Relaxed point defects in Sc2O3 (Ia-3)

Each is one defect in a periodic cell, named by the atoms that it adds and removes. Nearby atoms may have rearranged, and its site needn't be the most stable one. Unless it was free, the lattice is the bulk crystal's, which may come from another functional.

One O vacancy (O47Sc32, charge +1, atomic moments summing to 0.4 μB), loosely relaxed in r2SCAN:
79
Lattice="0 0 -9.8356 0 9.8356 0 9.8356 0 0" pbc="T T T"
Sc 7.37 2.102 -9.832
Sc 0.002 4.928 -9.822
Sc 2.468 7.711 -9.817
Sc 4.922 9.832 -9.833
O 3.507 1.283 -8.909
O 6.316 3.626 -8.902
O 1.391 6.211 -8.889
O 8.448 8.55 -8.909
O 8.905 1.386 -8.55
O 0.94 3.516 -8.55
O 6.204 0.937 -8.453
O 3.627 3.976 -8.452
O 5.857 6.31 -8.549
O 3.973 8.448 -8.54
O 8.55 5.859 -8.439
O 1.283 8.913 -8.434
Sc 4.925 2.47 -7.747
Sc 9.833 7.37 -7.736
Sc 2.114 4.922 -7.38
Sc 7.03 4.916 -7.378
Sc 2.802 9.831 -7.378
Sc 7.71 9.832 -7.397
Sc 9.833 2.46 -7.019
Sc 4.916 7.372 -7.031
O 8.548 3.967 -6.303
O 3.626 5.862 -6.306
O 6.2 8.896 -6.306
O 1.294 0.95 -6.222
O 3.992 1.399 -6.225
O 5.853 3.525 -6.212
O 0.938 6.321 -6.205
O 8.886 8.43 -6.209
O 8.437 1.268 -5.863
O 1.401 3.638 -5.866
O 6.312 6.205 -5.861
O 3.519 8.554 -5.86
Sc 2.542 2.155 -4.986
Sc 9.792 9.763 -4.976
Sc 7.368 2.794 -4.925
Sc 0.006 4.924 -4.921
Sc 4.929 4.931 -4.918
Sc 2.462 7.039 -4.921
Sc 7.352 7.711 -4.91
Sc 4.915 9.825 -4.92
O 6.282 1.286 -3.979
O 3.539 3.649 -3.985
O 8.44 6.195 -3.975
O 1.384 8.603 -3.969
O 8.939 3.473 -3.636
O 3.977 6.319 -3.629
O 5.847 8.445 -3.629
O 3.556 0.972 -3.55
O 6.222 3.968 -3.529
O 1.288 5.884 -3.527
O 8.539 8.898 -3.533
Sc 4.913 2.468 -2.804
Sc 9.828 7.379 -2.798
Sc 7.019 0.005 -2.461
Sc 2.804 4.93 -2.461
Sc 7.726 4.921 -2.464
Sc 2.161 9.779 -2.425
Sc 9.8 2.502 -2.062
Sc 4.932 7.361 -2.107
O 8.544 0.947 -1.397
O 1.279 3.994 -1.388
O 6.213 5.848 -1.4
O 3.639 8.885 -1.393
O 5.846 1.392 -1.289
O 3.97 3.533 -1.294
O 8.896 6.308 -1.289
O 0.956 8.424 -1.273
O 1.394 1.294 -1.048
O 8.453 3.622 -0.943
O 3.529 6.207 -0.938
O 6.313 8.545 -0.942
Sc 2.46 2.807 -0.014
Sc 4.92 4.919 -0.001
Sc 7.377 7.024 -0.002
Sc 9.833 9.83 -0.011

One interstitial O atom (O49Sc32, charge -1, atomic moments summing to 0.9 μB), loosely relaxed in r2SCAN:
81
Lattice="0 0 -9.8356 0 9.8356 0 9.8356 0 0" pbc="T T T"
Sc 2.415 2.792 -9.763
Sc 7.383 7.054 -9.834
Sc 0.121 0.119 -9.665
O 3.703 1.327 -9.035
O 6.3 3.637 -8.912
O 1.393 6.196 -8.932
O 8.465 8.577 -8.875
O 0.848 3.689 -8.554
O 5.843 6.323 -8.558
O 3.994 8.458 -8.576
O 6.196 0.908 -8.455
O 8.725 1.452 -8.533
O 8.52 5.871 -8.464
O 3.607 3.975 -8.434
O 1.323 8.72 -8.391
O 1.358 1.319 -8.318
Sc 4.942 2.45 -7.761
Sc 9.817 7.355 -7.721
Sc 2.813 0.06 -7.489
Sc 7.702 0.004 -7.381
Sc 2.085 4.937 -7.393
Sc 7.027 4.917 -7.388
Sc 0.054 2.418 -7.105
Sc 4.895 7.389 -7.036
O 3.962 1.404 -6.251
O 8.54 4.004 -6.314
O 3.622 5.86 -6.318
O 6.194 8.888 -6.316
O 1.303 0.82 -6.183
O 5.859 3.525 -6.22
O 0.935 6.295 -6.202
O 8.875 8.426 -6.19
O 8.464 1.285 -5.862
O 1.402 3.592 -5.884
O 6.3 6.203 -5.865
O 3.524 8.545 -5.864
Sc 2.461 2.092 -4.912
Sc 7.392 2.809 -4.949
Sc 0.001 4.896 -4.931
Sc 4.91 4.911 -4.936
Sc 2.458 7.033 -4.928
Sc 7.366 7.709 -4.921
Sc 4.904 9.831 -4.942
Sc 9.796 9.811 -4.884
O 6.319 1.287 -4.004
O 3.523 3.621 -3.99
O 8.448 6.2 -3.99
O 1.387 8.531 -3.961
O 0.929 1.388 -3.632
O 8.893 3.518 -3.642
O 3.98 6.301 -3.641
O 5.854 8.447 -3.645
O 3.633 0.935 -3.542
O 6.204 3.981 -3.54
O 1.29 5.849 -3.52
O 8.539 8.869 -3.507
Sc 4.918 2.456 -2.819
Sc 0.012 7.38 -2.788
Sc 7.056 0.012 -2.462
Sc 2.805 4.894 -2.456
Sc 7.717 4.925 -2.475
Sc 2.107 9.824 -2.46
Sc 9.83 2.458 -2.118
Sc 4.924 7.37 -2.132
O 8.578 0.95 -1.372
O 1.284 3.977 -1.389
O 6.202 5.853 -1.397
O 3.642 8.873 -1.427
O 5.875 1.384 -1.331
O 3.979 3.519 -1.293
O 8.869 6.343 -1.306
O 0.95 8.473 -1.26
O 1.43 1.314 -1.008
O 8.426 3.645 -0.972
O 3.526 6.194 -0.958
O 6.345 8.538 -0.982
Sc 7.359 2.117 -0.033
Sc 4.905 4.912 -0.01
Sc 9.819 4.955 -0.033
Sc 2.455 7.705 -0.013
Sc 4.957 9.817 -0.038

One interstitial Sc atom (O48Sc33, charge +2, atomic moments summing to 0.9 μB), loosely relaxed in r2SCAN:
81
Lattice="0 0 -9.8356 0 9.8356 0 9.8356 0 0" pbc="T T T"
O 3.349 1.297 -8.859
O 6.31 3.634 -8.894
O 1.404 6.175 -8.876
O 8.362 8.485 -8.825
Sc 1.136 1.136 -8.705
O 8.914 1.373 -8.551
O 0.981 3.347 -8.544
O 3.644 4.005 -8.502
O 5.874 6.313 -8.543
O 4.002 8.432 -8.511
O 1.291 8.912 -8.467
O 6.175 0.965 -8.439
O 8.564 5.811 -8.436
Sc 4.905 2.474 -7.714
Sc 9.825 7.347 -7.707
Sc 7.709 0.005 -7.36
Sc 2.126 4.903 -7.369
Sc 7.003 4.929 -7.378
Sc 2.972 9.682 -7.217
Sc 4.97 7.335 -7.004
Sc 9.681 2.624 -6.869
O 1.298 0.983 -6.492
O 3.631 5.831 -6.324
O 6.221 8.899 -6.3
O 4.005 1.341 -6.197
O 5.832 3.518 -6.209
O 8.485 4.07 -6.232
O 0.949 6.31 -6.207
O 8.913 8.464 -6.205
O 8.433 1.329 -5.84
O 1.341 3.643 -5.836
O 6.321 6.207 -5.847
O 3.61 8.485 -5.771
Sc 9.832 0.004 -4.924
Sc 2.474 2.127 -4.936
Sc 7.337 2.835 -4.871
Sc 4.924 4.923 -4.919
Sc 9.833 4.968 -4.872
Sc 2.465 7.003 -4.913
Sc 7.392 7.732 -4.916
Sc 4.97 9.833 -4.874
O 6.314 1.298 -3.967
O 3.52 3.632 -4.011
O 8.439 6.225 -3.958
O 1.406 8.564 -4.03
O 0.966 1.404 -3.666
O 8.901 3.541 -3.621
O 3.995 6.319 -3.634
O 5.885 8.44 -3.617
O 3.635 0.948 -3.531
O 6.208 3.994 -3.521
O 1.3 5.874 -3.53
O 8.566 8.929 -3.537
Sc 4.932 2.464 -2.839
Sc 0.002 7.376 -2.841
Sc 7.002 0.001 -2.464
Sc 7.734 4.927 -2.45
Sc 2.834 4.968 -2.506
Sc 2.134 9.826 -2.494
Sc 0.005 2.482 -2.132
Sc 4.927 7.391 -2.11
O 8.487 1.015 -1.478
O 4.069 3.608 -1.357
O 1.329 4.002 -1.409
O 6.225 5.884 -1.403
O 1.017 8.361 -1.356
O 3.636 8.911 -1.38
O 5.812 1.404 -1.276
O 8.931 6.304 -1.276
O 1.374 1.288 -0.928
O 8.463 3.636 -0.93
O 3.542 6.22 -0.943
O 6.304 8.565 -0.912
Sc 9.514 9.512 -0.327
Sc 2.622 2.97 -0.16
Sc 7.35 2.134 -0.017
Sc 0.003 4.915 -0.01
Sc 4.969 4.969 -0.01
Sc 7.378 7 -0.005
Sc 2.482 7.709 0
Sc 4.916 9.83 -0.002

O in place of one Sc atom (O49Sc31, charge +1, atomic moments summing to 1.7 μB), loosely relaxed in r2SCAN:
80
Lattice="0 0 -9.8356 0 9.8356 0 9.8356 0 0" pbc="T T T"
Sc 4.918 4.922 -9.828
Sc 4.933 9.819 -9.791
O 3.626 1.355 -9.049
O 6.3 3.632 -8.903
O 1.369 6.301 -8.861
O 8.537 8.538 -8.889
O 8.906 1.415 -8.581
O 0.93 3.57 -8.575
O 4.039 8.337 -8.614
O 3.616 3.991 -8.45
O 5.86 6.322 -8.544
O 6.248 0.932 -8.433
O 8.536 5.838 -8.433
O 1.313 9.089 -8.246
Sc 4.893 2.418 -7.748
Sc 9.762 7.278 -7.663
Sc 2.117 4.918 -7.378
Sc 6.984 4.92 -7.377
O 2.103 9.834 -7.376
Sc 7.767 9.834 -7.379
Sc 9.762 2.558 -7.095
Sc 4.896 7.417 -7.002
O 1.311 0.748 -6.512
O 8.537 4 -6.328
O 3.616 5.842 -6.305
O 6.247 8.903 -6.324
O 5.865 3.52 -6.215
O 0.929 6.267 -6.184
O 8.907 8.422 -6.179
O 4.039 1.5 -6.141
O 8.535 1.298 -5.872
O 1.369 3.535 -5.899
O 6.298 6.208 -5.851
O 3.628 8.474 -5.707
Sc 4.927 0.021 -4.971
Sc 2.535 2.125 -4.907
Sc 7.372 2.8 -4.925
Sc 0.003 4.898 -4.895
Sc 4.919 4.911 -4.929
Sc 2.46 7.004 -4.899
Sc 7.357 7.707 -4.909
Sc 9.775 9.77 -4.832
O 6.343 1.29 -3.983
O 3.515 3.627 -3.983
O 8.457 6.201 -3.97
O 1.384 8.534 -3.951
O 0.957 1.383 -3.71
O 8.89 3.515 -3.644
O 3.987 6.295 -3.623
O 5.872 8.447 -3.631
O 3.649 0.947 -3.511
O 6.208 3.974 -3.533
O 1.288 5.84 -3.511
O 8.552 8.878 -3.492
Sc 4.937 2.454 -2.799
Sc 0.013 7.353 -2.776
Sc 2.143 0 -2.462
Sc 7.003 0.001 -2.462
Sc 2.828 4.918 -2.461
Sc 7.716 4.917 -2.462
Sc 0.011 2.482 -2.148
Sc 4.936 7.382 -2.123
O 8.551 0.959 -1.43
O 1.289 3.991 -1.411
O 6.208 5.859 -1.39
O 3.65 8.891 -1.408
O 5.872 1.39 -1.291
O 3.986 3.539 -1.299
O 8.887 6.319 -1.28
O 0.956 8.451 -1.212
O 1.385 1.303 -0.974
O 8.457 3.635 -0.952
O 3.514 6.209 -0.939
O 6.342 8.548 -0.941
Sc 9.776 0.068 -0.092
Sc 7.353 2.131 -0.013
Sc 2.462 2.831 -0.021
Sc 0.004 4.938 -0.03
Sc 7.37 7.039 0
Sc 2.531 7.709 -0.024

O in place of one Sc atom (O49Sc31, charge -1), loosely relaxed in r2SCAN:
80
Lattice="0 0 -9.8356 0 9.8356 0 9.8356 0 0" pbc="T T T"
Sc 4.923 4.931 -9.819
Sc 7.37 7.032 -9.826
Sc 2.538 7.737 -9.806
Sc 4.895 9.818 -9.768
O 3.705 1.441 -9.145
O 6.302 3.623 -8.909
O 1.379 6.275 -8.869
O 8.491 8.542 -8.896
O 8.893 1.418 -8.578
O 0.929 3.554 -8.57
O 4.039 8.323 -8.63
O 3.612 4.016 -8.453
O 5.89 6.295 -8.537
O 6.246 0.925 -8.432
O 8.556 5.843 -8.433
O 1.211 9.05 -8.298
Sc 4.865 2.395 -7.744
Sc 9.792 7.322 -7.673
Sc 7.758 0.001 -7.381
Sc 2.108 4.917 -7.38
Sc 6.994 4.917 -7.378
O 2.048 9.808 -7.36
Sc 9.793 2.515 -7.089
Sc 4.865 7.441 -7.011
O 1.21 0.782 -6.468
O 8.557 3.993 -6.324
O 3.612 5.817 -6.307
O 6.248 8.911 -6.328
O 5.889 3.541 -6.219
O 0.93 6.282 -6.191
O 8.893 8.42 -6.182
O 4.04 1.513 -6.125
O 8.492 1.296 -5.864
O 1.378 3.559 -5.89
O 6.302 6.213 -5.848
O 3.714 8.394 -5.606
Sc 4.899 0.021 -4.987
Sc 2.538 2.101 -4.951
Sc 7.368 2.804 -4.931
Sc 0.015 4.903 -4.904
Sc 4.923 4.905 -4.938
Sc 2.5 7.02 -4.903
Sc 7.346 7.713 -4.908
Sc 9.799 9.781 -4.86
O 6.344 1.295 -3.978
O 3.515 3.619 -3.992
O 8.457 6.201 -3.973
O 1.382 8.535 -3.95
O 0.941 1.382 -3.696
O 8.893 3.524 -3.64
O 4.004 6.269 -3.603
O 5.89 8.447 -3.615
O 3.635 0.948 -3.506
O 6.214 3.977 -3.531
O 1.29 5.844 -3.509
O 8.556 8.88 -3.499
Sc 4.935 2.447 -2.806
Sc 0.017 7.363 -2.784
Sc 2.13 0.001 -2.463
Sc 7.004 0 -2.459
Sc 2.833 4.918 -2.462
Sc 7.72 4.92 -2.461
Sc 0.017 2.477 -2.141
Sc 4.934 7.389 -2.118
O 8.556 0.959 -1.425
O 1.288 3.994 -1.415
O 6.213 5.86 -1.39
O 3.635 8.889 -1.416
O 5.887 1.391 -1.306
O 4.004 3.568 -1.319
O 8.895 6.314 -1.284
O 0.941 8.454 -1.227
O 1.38 1.302 -0.976
O 8.456 3.636 -0.951
O 3.515 6.218 -0.932
O 6.34 8.541 -0.941
Sc 9.797 0.057 -0.064
Sc 7.344 2.123 -0.015
Sc 2.498 2.816 -0.023
Sc 0.013 4.935 -0.019

O in place of one Sc atom (O49Sc31, charge -3), loosely relaxed in r2SCAN:
80
Lattice="0 0 -9.8356 0 9.8356 0 9.8356 0 0" pbc="T T T"
Sc 7.411 2.094 -9.803
Sc 2.478 2.791 -9.829
Sc 0.017 4.908 -9.796
Sc 4.933 4.909 -9.813
Sc 7.408 7.025 -9.785
Sc 2.409 7.744 -9.79
Sc 4.926 9.813 -9.81
O 3.531 1.28 -8.86
O 6.306 3.607 -8.879
O 1.408 6.162 -8.883
O 8.281 8.441 -8.711
O 0.973 3.501 -8.521
O 5.867 6.271 -8.512
O 4.046 8.434 -8.518
O 6.172 0.916 -8.417
O 8.723 1.565 -8.408
O 3.661 3.975 -8.405
O 8.556 5.783 -8.418
O 1.383 8.745 -8.282
Sc 4.925 2.432 -7.698
Sc 9.823 7.435 -7.735
Sc 7.761 0.016 -7.401
Sc 2.116 4.908 -7.366
Sc 7.043 4.875 -7.357
Sc 2.783 9.803 -7.38
Sc 9.823 2.439 -7.014
Sc 4.948 7.372 -7.009
O 1.287 0.938 -6.291
O 8.549 3.97 -6.257
O 3.653 5.832 -6.286
O 6.219 8.886 -6.287
O 3.969 1.389 -6.187
O 5.883 3.496 -6.165
O 0.956 6.312 -6.209
O 8.922 8.444 -6.143
O 3.535 8.518 -5.856
O 8.464 1.286 -5.762
O 1.419 3.637 -5.832
O 6.334 6.183 -5.832
Sc 9.829 0.003 -4.87
Sc 2.452 2.09 -4.9
Sc 0.015 4.941 -4.913
Sc 4.944 4.894 -4.89
Sc 2.454 7.019 -4.923
Sc 7.403 7.723 -4.906
Sc 4.894 9.819 -4.924
Sc 7.431 2.783 -4.826
O 6.201 1.279 -4.052
O 3.537 3.617 -3.954
O 8.441 6.203 -3.961
O 1.385 8.533 -4.022
O 0.957 1.387 -3.639
O 8.997 3.627 -3.608
O 4.002 6.301 -3.611
O 5.842 8.418 -3.624
O 3.613 0.898 -3.525
O 6.235 3.953 -3.48
O 1.321 5.853 -3.529
O 8.537 8.854 -3.486
Sc 4.903 2.406 -2.797
Sc 0.034 7.38 -2.769
O 8.144 1.584 -2.455
Sc 6.978 9.778 -2.475
Sc 2.832 4.936 -2.427
Sc 7.779 4.899 -2.417
Sc 2.098 9.795 -2.383
Sc 0.112 2.445 -2.07
Sc 4.926 7.361 -2.063
O 1.324 4.053 -1.359
O 6.216 5.823 -1.374
O 1.11 8.268 -1.367
O 3.677 8.891 -1.367
O 5.803 1.339 -1.273
O 4.012 3.538 -1.276
O 8.904 6.302 -1.26
O 8.613 0.82 -1.245
O 1.613 1.399 -1.09
O 8.495 3.631 -0.871
O 3.554 6.204 -0.9
O 6.315 8.505 -0.924

O in place of one Sc atom (O49Sc31, charge -5), loosely relaxed in r2SCAN:
80
Lattice="0 0 -9.8356 0 9.8356 0 9.8356 0 0" pbc="T T T"
Sc 0.064 0 -9.772
Sc 4.934 0.07 -9.821
Sc 7.363 2.178 -9.808
Sc 2.478 2.822 -9.807
Sc 9.801 4.936 -9.826
Sc 7.372 7.064 -9.832
Sc 4.711 5.145 -9.605
Sc 2.624 7.76 -9.547
O 3.7 1.451 -9.151
O 1.182 6.266 -9.018
O 6.263 3.694 -8.86
O 8.401 8.591 -8.884
O 8.91 1.453 -8.534
O 0.923 3.588 -8.537
O 6.015 6.39 -8.5
O 4.231 8.648 -8.549
O 1.224 8.858 -8.46
O 6.271 0.999 -8.439
O 8.532 5.848 -8.439
O 3.507 6.342 -8.366
O 3.579 3.856 -8.343
Sc 9.827 7.429 -7.756
Sc 4.861 2.395 -7.721
Sc 2.168 5.088 -7.467
Sc 7.724 0.041 -7.361
Sc 7.014 4.951 -7.361
Sc 4.735 7.375 -7.088
Sc 0.048 2.496 -7
O 8.553 4.026 -6.286
O 6.234 8.973 -6.299
O 1.213 1.049 -6.234
O 5.9 3.564 -6.176
O 0.923 6.372 -6.217
O 8.882 8.478 -6.198
O 4.062 1.542 -6.086
O 3.536 5.691 -6.039
O 8.41 1.332 -5.84
O 1.385 3.684 -5.812
O 6.259 6.244 -5.835
O 3.655 8.4 -5.641
Sc 0.049 0.038 -4.958
Sc 4.856 0.019 -4.992
Sc 2.463 2.106 -4.975
Sc 7.363 2.836 -4.902
Sc 4.916 4.918 -4.867
Sc 0.019 4.955 -4.93
Sc 2.483 7.02 -4.868
Sc 7.324 7.78 -4.937
O 6.3 1.332 -3.961
O 8.405 6.241 -3.983
O 1.377 8.569 -3.961
O 3.513 3.627 -3.911
O 0.919 1.4 -3.578
O 8.892 3.566 -3.614
O 4.017 6.309 -3.569
O 5.868 8.485 -3.618
O 3.613 0.954 -3.478
O 6.207 3.982 -3.465
O 1.26 5.885 -3.491
O 8.536 8.938 -3.536
Sc 4.886 2.485 -2.764
Sc 9.819 7.434 -2.798
Sc 7.038 0.054 -2.47
Sc 2.093 0.004 -2.411
Sc 2.809 4.945 -2.428
Sc 7.688 4.968 -2.437
Sc 9.826 2.469 -2.094
Sc 4.905 7.427 -2.098
O 8.551 0.979 -1.373
O 1.259 3.989 -1.404
O 3.627 8.93 -1.359
O 5.924 1.48 -1.305
O 6.165 5.91 -1.344
O 8.86 6.334 -1.307
O 0.872 8.51 -1.322
O 3.966 3.63 -1.239
O 8.398 3.665 -0.957
O 3.461 6.292 -1.045
O 6.365 8.592 -0.988
O 1.38 1.319 -0.916

O in place of one Sc atom (O49Sc31, charge +2, atomic moments summing to 2.6 μB), loosely relaxed in r2SCAN:
80
Lattice="0 0 -9.8356 0 9.8356 0 9.8356 0 0" pbc="T T T"
O 3.625 1.342 -9.034
O 6.306 3.664 -8.923
O 1.356 6.304 -8.863
O 8.547 8.543 -8.886
O 8.91 1.411 -8.578
O 0.928 3.574 -8.57
O 4.099 8.27 -8.611
O 6.255 0.942 -8.463
O 3.617 4.007 -8.472
O 5.799 6.391 -8.55
O 8.497 5.844 -8.429
O 1.36 9.079 -8.246
Sc 4.916 2.452 -7.849
Sc 9.75 7.271 -7.66
Sc 7.758 -0.001 -7.379
Sc 2.118 4.918 -7.379
Sc 6.979 4.919 -7.378
O 2.141 9.83 -7.376
Sc 9.748 2.566 -7.099
Sc 4.915 7.386 -6.91
O 1.363 0.758 -6.515
O 8.496 3.994 -6.33
O 3.618 5.829 -6.284
O 6.254 8.894 -6.295
O 5.801 3.447 -6.208
O 0.927 6.261 -6.189
O 8.912 8.427 -6.182
O 4.102 1.569 -6.146
O 8.547 1.293 -5.874
O 1.355 3.531 -5.896
O 6.305 6.173 -5.834
O 3.627 8.491 -5.718
Sc 2.491 2.151 -4.862
Sc 7.37 2.775 -4.914
Sc 4.901 4.892 -4.903
Sc 9.832 4.903 -4.896
Sc 2.463 7.018 -4.903
Sc 7.385 7.696 -4.9
Sc 4.946 9.795 -4.913
Sc 9.78 9.764 -4.833
O 6.338 1.271 -3.978
O 3.496 3.619 -3.972
O 8.459 6.194 -3.965
O 1.384 8.536 -3.944
O 0.952 1.389 -3.708
O 8.883 3.51 -3.65
O 3.99 6.289 -3.619
O 5.887 8.43 -3.623
O 3.641 0.948 -3.526
O 6.206 3.964 -3.533
O 1.284 5.84 -3.518
O 8.56 8.875 -3.497
Sc 4.936 2.455 -2.802
Sc 0.013 7.346 -2.778
Sc 2.139 0 -2.462
Sc 7.027 0.001 -2.461
Sc 2.809 4.917 -2.46
Sc 7.708 4.917 -2.461
Sc 0.01 2.49 -2.145
Sc 4.934 7.38 -2.119
O 8.559 0.961 -1.425
O 1.283 3.993 -1.405
O 6.206 5.871 -1.39
O 3.642 8.89 -1.396
O 5.886 1.406 -1.299
O 3.989 3.545 -1.304
O 8.882 6.325 -1.274
O 0.951 8.448 -1.215
O 1.385 1.302 -0.98
O 8.459 3.642 -0.957
O 3.495 6.216 -0.951
O 6.337 8.565 -0.946
Sc 9.781 0.074 -0.09
Sc 2.49 7.685 -0.062
Sc 4.947 0.041 -0.008
Sc 7.382 2.142 -0.023
Sc 2.466 2.817 -0.017
Sc 4.9 4.942 -0.019
Sc 9.833 4.933 -0.027
Sc 7.369 7.061 -0.009

O in place of one Sc atom (O49Sc31, charge -2, atomic moments summing to 0.9 μB), loosely relaxed in r2SCAN:
80
Lattice="0 0 -9.8356 0 9.8356 0 9.8356 0 0" pbc="T T T"
Sc 2.489 2.817 -9.834
Sc 0.017 4.944 -9.83
Sc 4.934 4.924 -9.818
Sc 7.382 7.04 -9.822
Sc 4.887 9.825 -9.78
O 3.677 1.42 -9.11
O 6.313 3.627 -8.901
O 1.412 6.256 -8.881
O 8.478 8.562 -8.897
O 4.076 8.288 -8.676
O 8.906 1.408 -8.572
O 0.932 3.554 -8.553
O 5.906 6.289 -8.539
O 1.318 8.955 -8.539
O 6.234 0.933 -8.446
O 3.622 4.019 -8.447
O 8.577 5.874 -8.425
Sc 4.862 2.398 -7.737
Sc 0.026 7.4 -7.693
Sc 7.733 0.012 -7.382
Sc 2.101 4.924 -7.373
Sc 7.021 4.934 -7.368
O 1.723 8.927 -7.194
Sc 9.834 2.473 -7.034
Sc 4.867 7.444 -7.016
O 1.199 1.03 -6.27
O 8.557 4.001 -6.299
O 3.614 5.832 -6.316
O 6.23 8.921 -6.336
O 5.892 3.563 -6.224
O 0.915 6.284 -6.193
O 8.87 8.442 -6.202
O 4.079 1.534 -6.112
O 8.399 1.301 -5.876
O 1.4 3.643 -5.856
O 6.305 6.227 -5.848
O 3.734 8.395 -5.593
Sc 4.897 0.039 -4.986
Sc 2.489 2.076 -4.989
Sc 0.027 0.014 -4.948
Sc 7.363 2.823 -4.929
Sc 0.012 4.918 -4.912
Sc 4.918 4.912 -4.94
Sc 2.488 7.034 -4.919
Sc 7.363 7.741 -4.921
O 6.333 1.311 -3.965
O 3.521 3.63 -3.987
O 8.448 6.22 -3.97
O 1.385 8.551 -3.971
O 0.933 1.393 -3.614
O 8.893 3.536 -3.626
O 4.004 6.279 -3.614
O 5.899 8.458 -3.621
O 3.626 0.954 -3.511
O 6.212 3.997 -3.523
O 1.289 5.868 -3.508
O 8.561 8.909 -3.519
Sc 4.922 2.455 -2.817
Sc 0.007 7.397 -2.803
Sc 2.114 0.016 -2.472
Sc 7.017 0.011 -2.474
Sc 2.829 4.911 -2.48
Sc 7.734 4.93 -2.458
Sc 0.022 2.491 -2.123
Sc 4.953 7.39 -2.135
O 8.551 0.97 -1.415
O 1.294 4.005 -1.403
O 6.226 5.864 -1.387
O 3.645 8.887 -1.442
O 5.884 1.401 -1.303
O 4 3.557 -1.31
O 8.906 6.326 -1.283
O 0.943 8.468 -1.259
O 1.377 1.312 -0.954
O 3.546 6.198 -0.963
O 6.352 8.548 -0.953
O 8.452 3.651 -0.933
Sc 9.783 0.064 -0.078
Sc 7.35 2.126 -0.007
Sc 2.566 7.708 -0.03

O in place of one Sc atom (O49Sc31, charge -4, atomic moments summing to 0.9 μB), loosely relaxed in r2SCAN:
80
Lattice="0 0 -9.8356 0 9.8356 0 9.8356 0 0" pbc="T T T"
Sc 0.044 0.015 -9.773
Sc 7.354 2.169 -9.805
Sc 2.48 2.829 -9.81
Sc 9.797 4.923 -9.828
Sc 7.377 7.067 -9.828
Sc 4.762 5.159 -9.655
Sc 2.492 7.767 -9.662
O 3.682 1.436 -9.105
O 1.214 6.234 -8.991
O 6.268 3.692 -8.868
O 8.395 8.593 -8.882
O 4.164 8.54 -8.556
O 8.893 1.453 -8.533
O 0.932 3.579 -8.535
O 6.038 6.388 -8.481
O 1.206 8.851 -8.475
O 6.239 0.982 -8.433
O 3.59 3.953 -8.374
O 8.549 5.848 -8.437
O 3.586 6.497 -8.413
Sc 4.861 2.424 -7.72
Sc 9.819 7.429 -7.744
Sc 7.716 0.037 -7.359
Sc 7.027 4.944 -7.36
Sc 2.133 5.068 -7.43
Sc 0.043 2.488 -7.003
Sc 4.802 7.357 -6.972
O 8.563 4.02 -6.281
O 6.221 8.949 -6.302
O 1.209 1.053 -6.232
O 5.905 3.563 -6.181
O 0.931 6.373 -6.212
O 8.88 8.477 -6.194
O 4.072 1.552 -6.089
O 3.567 5.719 -6.089
O 8.401 1.324 -5.842
O 1.405 3.705 -5.841
O 6.277 6.233 -5.809
O 3.667 8.408 -5.623
Sc 0.046 0.042 -4.954
Sc 4.864 0.037 -4.98
Sc 2.466 2.104 -4.984
Sc 7.367 2.834 -4.901
Sc 4.917 4.902 -4.867
Sc 0.015 4.953 -4.921
Sc 2.481 7.027 -4.868
Sc 7.344 7.779 -4.918
O 8.416 6.239 -3.976
O 1.379 8.569 -3.958
O 6.308 1.333 -3.947
O 3.516 3.626 -3.924
O 0.919 1.406 -3.581
O 8.896 3.567 -3.613
O 4.015 6.301 -3.585
O 5.872 8.483 -3.615
O 3.611 0.956 -3.485
O 6.207 3.982 -3.465
O 1.265 5.884 -3.495
O 8.54 8.934 -3.521
Sc 4.885 2.482 -2.767
Sc 9.823 7.426 -2.799
Sc 7.031 0.043 -2.463
Sc 2.088 0.02 -2.426
Sc 2.803 4.933 -2.439
Sc 7.694 4.963 -2.436
Sc 9.825 2.468 -2.094
Sc 4.895 7.429 -2.108
O 8.539 0.979 -1.371
O 1.261 3.985 -1.399
O 3.617 8.938 -1.361
O 5.892 1.453 -1.289
O 6.164 5.914 -1.348
O 8.869 6.332 -1.301
O 0.895 8.492 -1.306
O 3.975 3.622 -1.245
O 3.446 6.284 -1.064
O 8.394 3.658 -0.953
O 6.337 8.589 -0.967
O 1.38 1.321 -0.912
Sc 4.921 0.076 0.001
